Relaxed crystal structures

Bi4Ga5Rh3O18 (P2), relaxed in r2SCAN:
{"group": "P2", "cell": {"a": 8.26, "b": 6.054, "c": 7.967, "beta": 90.35}, "sites": [["Bi", "2e", 0.1686, 0, 0.1735], ["Bi", "2e", 0.3288, -0.0396, 0.6721], ["Ga", "2e", 0.3362, 0.4899, 0.3537], ["Ga", "2e", 0.1629, 0.4678, 0.8535], ["Ga", "1b", 0, 0.2479, 0.5], ["Rh", "1b", 0, 0.735, 0.5], ["Rh", "1c", 0.5, 0.2263, 0], ["Rh", "1c", 0.5, 0.7209, 0], ["O", "1a", 0, 0.4103, 0], ["O", "1d", 0.5, 0.5493, 0.5], ["O", "2e", 0.2152, 0.2296, 0.3746], ["O", "2e", 0.2049, 0.7427, 0.3593], ["O", "2e", 0.2946, 0.2167, 0.8579], ["O", "2e", 0.2807, 0.7317, 0.8743], ["O", "2e", 0.4059, 0.4743, 0.135], ["O", "2e", 0.0908, 0.4786, 0.6342], ["O", "2e", 0.429, -0.0256, 0.1526], ["O", "2e", 0.068, -0.0037, 0.6473]]}

Bi5CuMo4O20 (C2/c), relaxed in r2SCAN:
{"group": "I2/a", "cell": {"a": 11.885, "b": 11.618, "c": 13.081, "beta": 87.72}, "sites": [["Bi", "4e", 0.25, 0.1488, 0], ["Cu", "4e", 0.25, 0.758, 0], ["Bi", "8f", 0.5313, 0.1044, 0.0939], ["Bi", "8f", 0.3347, 0.137, 0.7048], ["Mo", "8f", 0.6546, 0.129, 0.8026], ["Mo", "8f", 0.4497, 0.1385, 0.3998], ["O", "8f", 0.6649, 0.2039, 0.6885], ["O", "8f", 0.6323, 0.2159, 0.9181], ["O", "8f", 0.7802, 0.0475, 0.8138], ["O", "8f", 0.538, 0.0292, 0.7971], ["O", "8f", 0.4675, 0.2324, 0.2921], ["O", "8f", 0.4275, 0.2183, 0.5185], ["O", "8f", 0.5565, 0.0387, 0.4039], ["O", "8f", 0.3171, 0.0712, 0.3802], ["O", "8f", 0.2229, 0.1881, 0.8312], ["O", "8f", 0.3959, 0.0321, 1.0001]]}

Bi4ZnW3O16 (Ccc2), relaxed in r2SCAN:
{"group": "Ccc2", "cell": {"a": 5.437, "b": 44.576, "c": 5.523}, "sites": [["W", "4c", 0.25, 0.25, 0], ["W", "8d", 0.2567, 0.4361, 0.4915], ["Zn", "4b", 0, 0.5, 0.3023], ["Bi", "8d", 0.7725, 0.3146, 0.9611], ["Bi", "8d", 0.7277, 0.3719, 0.461], ["O", "8d", 0.5045, 0.2576, 0.2919], ["O", "8d", 0.8278, 0.2899, 0.5711], ["O", "8d", 0.4852, 0.3436, 0.2452], ["O", "8d", 0.0147, 0.343, 0.7467], ["O", "8d", 0.6795, 0.3961, 0.0674], ["O", "8d", 0.4788, 0.443, 0.8096], ["O", "8d", -0.0329, 0.4289, 0.761], ["O", "8d", 0.1638, 0.4765, 0.5536]]}

Bi9AuNb4W4O36 (Pm), relaxed in r2SCAN:
{"group": "Pm", "cell": {"a": 5.504, "b": 24.408, "c": 5.537, "beta": 90.06}, "sites": [["Au", "1b", 0.7379, 0.5, 0.5022], ["Bi", "1a", 0.2571, 0, 0.4753], ["Bi", "2c", 0.7742, 0.1965, 0.9468], ["Bi", "2c", 0.2166, 0.1955, 0.4463], ["Bi", "2c", 0.7282, 0.2991, 0.4686], ["Bi", "2c", 0.2686, 0.3005, 0.9655], ["Nb", "2c", 0.2631, 0.0825, 0.0154], ["Nb", "2c", 0.7528, 0.0812, 0.5271], ["W", "2c", 0.2438, 0.421, 0.4862], ["W", "2c", 0.754, 0.422, 0.9873], ["O", "1a", 0.6751, 0, 0.5751], ["O", "1a", 0.3178, 0, 0.0774], ["O", "2c", 0.4549, 0.0873, 0.3498], ["O", "2c", 0.5457, 0.0947, 0.8417], ["O", "2c", 0.9782, 0.0658, 0.2842], ["O", "2c", 0.0479, 0.068, 0.7632], ["O", "2c", 0.8248, 0.1586, 0.5556], ["O", "2c", 0.1726, 0.1578, 0.0667], ["O", "2c", 0.4841, 0.2516, 0.2413], ["O", "2c", 0.513, 0.2518, 0.7426], ["O", "2c", 0.0081, 0.2528, 0.742], ["O", "2c", 0.9867, 0.2522, 0.2433], ["O", "2c", 0.6987, 0.3497, 0.0264], ["O", "2c", 0.3012, 0.35, 0.5637], ["O", "2c", 0.5356, 0.4347, 0.7509], ["O", "2c", 0.4622, 0.4267, 0.25], ["O", "2c", 0.0233, 0.4186, 0.8055], ["O", "2c", 0.9758, 0.4121, 0.3032], ["O", "1b", 0.2063, 0.5, 0.5314], ["O", "1b", 0.7823, 0.5, 0.0853]]}

AgBi9Nb4W4O36 (Pm), relaxed in r2SCAN:
{"group": "Pm", "cell": {"a": 5.495, "b": 24.428, "c": 5.541, "beta": 89.99}, "sites": [["Ag", "1b", 0.7496, 0.5, 0.506], ["Bi", "1a", 0.2558, 0, 0.4748], ["Bi", "2c", 0.7738, 0.1965, 0.945], ["Bi", "2c", 0.2157, 0.1956, 0.4466], ["Bi", "2c", 0.727, 0.2996, 0.4658], ["Bi", "2c", 0.2679, 0.3, 0.9665], ["Nb", "2c", 0.2627, 0.0825, 0.0153], ["Nb", "2c", 0.7521, 0.0811, 0.5272], ["W", "2c", 0.2471, 0.4217, 0.4917], ["W", "2c", 0.7534, 0.4223, 0.991], ["O", "1a", 0.6753, 0, 0.5751], ["O", "1a", 0.3179, 0, 0.0773], ["O", "2c", 0.4549, 0.0872, 0.3497], ["O", "2c", 0.5462, 0.0947, 0.8417], ["O", "2c", 0.9782, 0.0657, 0.2842], ["O", "2c", 0.0481, 0.068, 0.7628], ["O", "2c", 0.8249, 0.1586, 0.5552], ["O", "2c", 0.1725, 0.1576, 0.0668], ["O", "2c", 0.4833, 0.2518, 0.241], ["O", "2c", 0.5138, 0.2521, 0.7428], ["O", "2c", 0.0097, 0.2524, 0.7417], ["O", "2c", 0.9869, 0.2522, 0.2419], ["O", "2c", 0.693, 0.3504, 0.0436], ["O", "2c", 0.3055, 0.3501, 0.5551], ["O", "2c", 0.5311, 0.434, 0.7591], ["O", "2c", 0.4735, 0.4313, 0.2641], ["O", "2c", 0.0189, 0.4162, 0.8036], ["O", "2c", 0.9817, 0.4143, 0.3034], ["O", "1b", 0.2011, 0.5, 0.5491], ["O", "1b", 0.7918, 0.5, 0.069]]}

Bi2W2O9 (Cmc21), relaxed in r2SCAN:
{"group": "Cmc2_1", "cell": {"a": 23.934, "b": 5.428, "c": 5.452}, "sites": [["W", "8b", 0.077, 0.2457, 0.495], ["Bi", "8b", 0.1965, 0.7285, 0.4616], ["O", "4a", 0, 0.1973, 0.5673], ["O", "8b", 0.0672, 0.5403, 0.7536], ["O", "8b", 0.0875, 0.031, 0.8201], ["O", "8b", 0.1522, 0.3154, 0.553], ["O", "8b", 0.2498, 0.4883, 0.2415]]}

Bi4HgW3O16 (Cc), relaxed in r2SCAN:
{"group": "Cc", "cell": {"a": 45.161, "b": 5.443, "c": 5.501, "beta": 91.33}, "sites": [["Hg", "4a", 0.5008, 0.2019, 0.31], ["W", "4a", 0.25, 0.2549, -0.0006], ["W", "4a", 0.4333, 0.2562, 0.5214], ["W", "4a", 0.0669, 0.2435, 0.4658], ["Bi", "4a", 0.3137, 0.7713, 0.9714], ["Bi", "4a", 0.1864, 0.7291, 0.9587], ["Bi", "4a", 0.3701, 0.7292, 0.4783], ["Bi", "4a", 0.1299, 0.7714, 0.4459], ["O", "4a", 0.2569, 0.4725, 0.325], ["O", "4a", 0.2432, 0.9612, 0.2591], ["O", "4a", 0.2895, 0.8239, 0.5726], ["O", "4a", 0.2105, 0.6818, 0.5708], ["O", "4a", 0.342, 0.4872, 0.2586], ["O", "4a", 0.1581, 0.0128, 0.2367], ["O", "4a", 0.3418, 0.013, 0.7631], ["O", "4a", 0.1583, 0.4868, 0.739], ["O", "4a", 0.3932, 0.7004, 0.0868], ["O", "4a", 0.1069, 0.8078, 0.045], ["O", "4a", 0.4376, 0.4718, 0.8457], ["O", "4a", 0.0621, 0.0287, 0.7877], ["O", "4a", 0.4289, 0.964, 0.7818], ["O", "4a", 0.0721, 0.5344, 0.7307], ["O", "4a", 0.4743, 0.2011, 0.5983], ["O", "4a", 0.0265, 0.3041, 0.5192]]}

Bi3CuW3TeO16 (P1), relaxed in r2SCAN:
{"group": "P1", "cell": {"a": 22.985, "b": 5.335, "c": 5.455, "alpha": 90.09, "beta": 90.56, "gamma": 82.91}, "sites": [["Cu", "1a", 0.0016, 0.5624, 0.2965], ["Cu", "1a", 0.0006, 0.4405, 0.7937], ["W", "1a", 0.4996, 0.0053, 1.0071], ["W", "1a", 0.4996, 0.496, 0.5075], ["W", "1a", 0.8755, 0.8293, 0.5126], ["W", "1a", 0.8724, 0.3352, 0.0163], ["W", "1a", 0.1264, 0.1708, 0.4967], ["W", "1a", 0.1291, 0.6662, 1.0014], ["Bi", "1a", 0.63, 0.4583, 0.9581], ["Bi", "1a", 0.6301, 0.9033, 0.4651], ["Bi", "1a", 0.3707, 0.542, 0.9641], ["Bi", "1a", 0.3707, 0.0959, 0.4719], ["Te", "1a", 0.7451, 0.3158, 0.4238], ["Bi", "1a", 0.7508, 0.9033, 0.9237], ["Te", "1a", 0.2561, 0.6814, 0.4228], ["Bi", "1a", 0.2501, 0.0982, 0.9227], ["O", "1a", 0.5171, 0.2133, 0.3293], ["O", "1a", 0.5174, 0.2687, 0.8289], ["O", "1a", 0.4818, 0.7212, 0.2668], ["O", "1a", 0.4813, 0.7983, 0.7659], ["O", "1a", 0.5767, 0.5581, 0.5709], ["O", "1a", 0.5765, 0.8605, 0.0687], ["O", "1a", 0.4223, 0.4467, 0.5837], ["O", "1a", 0.4223, 0.1354, 0.0822], ["O", "1a", 0.6935, 0.1222, 0.2363], ["O", "1a", 0.6917, 0.1939, 0.7161], ["O", "1a", 0.3072, 0.8768, 0.24], ["O", "1a", 0.3092, 0.8061, 0.7197], ["O", "1a", 0.6794, 0.7079, 0.7713], ["O", "1a", 0.6829, 0.6077, 0.2681], ["O", "1a", 0.3206, 0.294, 0.7728], ["O", "1a", 0.3172, 0.3914, 0.2703], ["O", "1a", 0.7872, 0.2872, 0.0913], ["O", "1a", 0.787, 0.965, 0.5376], ["O", "1a", 0.2135, 0.7115, 0.0867], ["O", "1a", 0.2138, 0.035, 0.5353], ["O", "1a", 0.8786, 0.0595, 0.8159], ["O", "1a", 0.8855, 0.0899, 0.3161], ["O", "1a", 0.1222, 0.9396, 0.8019], ["O", "1a", 0.1154, 0.909, 0.3018], ["O", "1a", 0.8514, 0.5783, 0.7823], ["O", "1a", 0.8556, 0.6071, 0.2801], ["O", "1a", 0.1502, 0.4222, 0.7704], ["O", "1a", 0.1459, 0.3899, 0.2661], ["O", "1a", 0.9507, 0.6935, 0.5546], ["O", "1a", 0.9486, 0.3781, 0.0478], ["O", "1a", 0.0517, 0.3075, 0.5418], ["O", "1a", 0.053, 0.6205, 0.0336]]}

Bi4AuMo2ReO16 (P1), relaxed in r2SCAN:
{"group": "P1", "cell": {"a": 23.896, "b": 5.497, "c": 5.542, "alpha": 90, "beta": 83.55, "gamma": 80.95}, "sites": [["Au", "1a", 0.0005, 0.6326, 0.3308], ["Au", "1a", 1.0002, 0.3683, 0.831], ["Mo", "1a", 0.5, 0.0084, 0.9901], ["Mo", "1a", 0.5, 0.4928, 0.4899], ["Mo", "1a", 0.8503, 0.7679, 0.3014], ["Re", "1a", 0.85, 0.2643, 0.8167], ["Mo", "1a", 0.1504, 0.2329, 0.6564], ["Re", "1a", 0.1507, 0.7366, 0.1714], ["Bi", "1a", 0.6211, 0.4414, 0.9009], ["Bi", "1a", 0.6208, 0.8932, 0.3978], ["Bi", "1a", 0.3795, 0.5608, 0.0317], ["Bi", "1a", 0.3797, 0.1064, 0.5283], ["Bi", "1a", 0.7288, 0.3196, 0.3515], ["Bi", "1a", 0.7293, 0.8655, 0.8464], ["Bi", "1a", 0.2718, 0.6802, 0.5883], ["Bi", "1a", 0.2713, 0.1364, 0.0835], ["O", "1a", 0.5144, 0.2079, 0.3294], ["O", "1a", 0.5144, 0.2733, 0.8295], ["O", "1a", 0.4856, 0.7056, 0.259], ["O", "1a", 0.4857, 0.8153, 0.7593], ["O", "1a", 0.5741, 0.5292, 0.5316], ["O", "1a", 0.5742, 0.8707, 0.0321], ["O", "1a", 0.4255, 0.482, 0.6215], ["O", "1a", 0.4254, 0.1212, 0.1216], ["O", "1a", 0.6753, 0.1158, 0.1592], ["O", "1a", 0.6754, 0.1458, 0.66], ["O", "1a", 0.3253, 0.8848, 0.3455], ["O", "1a", 0.3252, 0.8554, 0.8463], ["O", "1a", 0.675, 0.6442, 0.6587], ["O", "1a", 0.6747, 0.6161, 0.1586], ["O", "1a", 0.3254, 0.357, 0.8426], ["O", "1a", 0.3258, 0.3847, 0.3422], ["O", "1a", 0.7766, 0.2286, 0.94], ["O", "1a", 0.7768, 0.8968, 0.4419], ["O", "1a", 0.2242, 0.7722, 0.2236], ["O", "1a", 0.2239, 0.1044, 0.7259], ["O", "1a", 0.8654, -0.001, 0.6383], ["O", "1a", 0.8663, 0.0183, 0.125], ["O", "1a", 0.1353, 1.002, 1.0082], ["O", "1a", 0.1344, 0.9824, 0.4957], ["O", "1a", 0.8279, 0.4809, 0.6021], ["O", "1a", 0.8301, 0.5623, 0.0896], ["O", "1a", 0.1729, 0.5201, 0.9353], ["O", "1a", 0.1706, 0.4385, 0.425], ["O", "1a", 0.9184, 0.6143, 0.3677], ["O", "1a", 0.9199, 0.3233, 0.8377], ["O", "1a", 0.0823, 0.3866, 0.7887], ["O", "1a", 0.0808, 0.6776, 0.26]]}

Bi4AuMo2ReO16 (P2), relaxed in r2SCAN:
{"group": "P2", "cell": {"a": 5.664, "b": 5.497, "c": 22.416, "beta": 86.8}, "sites": [["Au", "1b", 0, 0.4147, 0.5], ["Au", "1b", 0, 0.9101, 0.5], ["Mo", "1a", 0, 0.9829, 0], ["Mo", "1c", 0.5, 0.4832, 0], ["Mo", "2e", 1.0066, 0.5601, 0.3538], ["Re", "2e", 0.3783, 0.0288, 0.3709], ["Bi", "2e", 0.4476, 0.9562, 0.1254], ["Bi", "2e", 0.9982, 0.4602, 0.125], ["Bi", "2e", 0.4579, 0.4861, 0.2381], ["Bi", "2e", 0.9282, 0.9934, 0.2374], ["O", "2e", 0.2703, 0.2839, -0.0177], ["O", "2e", 0.2379, 0.7835, -0.0178], ["O", "2e", 0.4, 0.575, 0.0769], ["O", "2e", 1.0658, 0.075, 0.0768], ["O", "2e", 0.2251, 0.2425, 0.1813], ["O", "2e", 0.1956, 0.7404, 0.182], ["O", "2e", 0.685, 0.7598, 0.1836], ["O", "2e", 0.7382, 0.2612, 0.1838], ["O", "2e", 0.0985, 0.2956, 0.3109], ["O", "2e", 0.7787, 0.656, 0.3101], ["O", "2e", 0.2558, -0.2368, 0.3154], ["O", "2e", 0.5483, 1.1102, 0.3035], ["O", "2e", 0.8692, 0.4355, 0.4199], ["O", "2e", 1.095, 0.8755, 0.4085], ["O", "2e", 0.3391, 0.3122, 0.4037], ["O", "2e", 0.5795, 0.891, 0.412]]}

Bi4AuMo2ReO16 (P1), relaxed in r2SCAN:
{"group": "P1", "cell": {"a": 23.007, "b": 5.523, "c": 5.53, "alpha": 90.28, "beta": 89.42, "gamma": 80.83}, "sites": [["Au", "1a", -0.0009, 0.7016, 0.2884], ["Au", "1a", 0.0015, 0.3206, 0.8628], ["Mo", "1a", 0.4999, 0.0131, 0.9916], ["Mo", "1a", 0.5, 0.4975, 0.491], ["Mo", "1a", 0.8582, 0.7818, 0.4399], ["Re", "1a", 0.8597, 0.2663, -0.0439], ["Re", "1a", 0.1406, 0.2525, 0.5213], ["Mo", "1a", 0.1418, 0.738, 1.0065], ["Bi", "1a", 0.6246, 0.4444, 0.958], ["Bi", "1a", 0.6236, 0.901, 0.4507], ["Bi", "1a", 0.376, 0.566, 0.9772], ["Bi", "1a", 0.3752, 0.1107, 0.4858], ["Bi", "1a", 0.7337, 0.3282, 0.4543], ["Bi", "1a", 0.7362, 0.8685, 0.9421], ["Bi", "1a", 0.2631, 0.6867, 0.4795], ["Bi", "1a", 0.2664, 0.1383, 0.9941], ["O", "1a", 0.515, 0.2124, 0.3367], ["O", "1a", 0.5155, 0.2741, 0.836], ["O", "1a", 0.4849, 0.7078, 0.2536], ["O", "1a", 0.4853, 0.8181, 0.7544], ["O", "1a", 0.5762, 0.5337, 0.5647], ["O", "1a", 0.5767, 0.8742, 0.0686], ["O", "1a", 0.4231, 0.4861, 0.5925], ["O", "1a", 0.4235, 0.1256, 0.0895], ["O", "1a", 0.6786, 0.1272, 0.2367], ["O", "1a", 0.6795, 0.149, 0.7348], ["O", "1a", 0.3208, 0.8866, 0.2698], ["O", "1a", 0.3213, 0.8636, 0.7691], ["O", "1a", 0.6811, 0.6423, 0.7377], ["O", "1a", 0.6797, 0.6208, 0.2416], ["O", "1a", 0.3207, 0.3587, 0.772], ["O", "1a", 0.319, 0.3842, 0.2688], ["O", "1a", 0.7816, 0.2683, 0.0295], ["O", "1a", 0.7823, 0.8727, 0.572], ["O", "1a", 0.2186, 0.7627, 0.1088], ["O", "1a", 0.2191, 0.1318, 0.561], ["O", "1a", 0.8741, -0.0105, 0.8038], ["O", "1a", 0.8628, 0.06, 0.2953], ["O", "1a", 0.1376, 0.953, 0.7715], ["O", "1a", 0.1275, 1.0629, 0.2844], ["O", "1a", 0.8496, 0.469, 0.7155], ["O", "1a", 0.8392, 0.5938, 0.2022], ["O", "1a", 0.1604, 0.4542, 0.8455], ["O", "1a", 0.1501, 0.5165, 0.3602], ["O", "1a", 0.9331, 0.6558, 0.5106], ["O", "1a", 0.9311, 0.2954, 0.0686], ["O", "1a", 0.0675, 0.3369, 0.6352], ["O", "1a", 0.066, 0.7436, 0.0783]]}
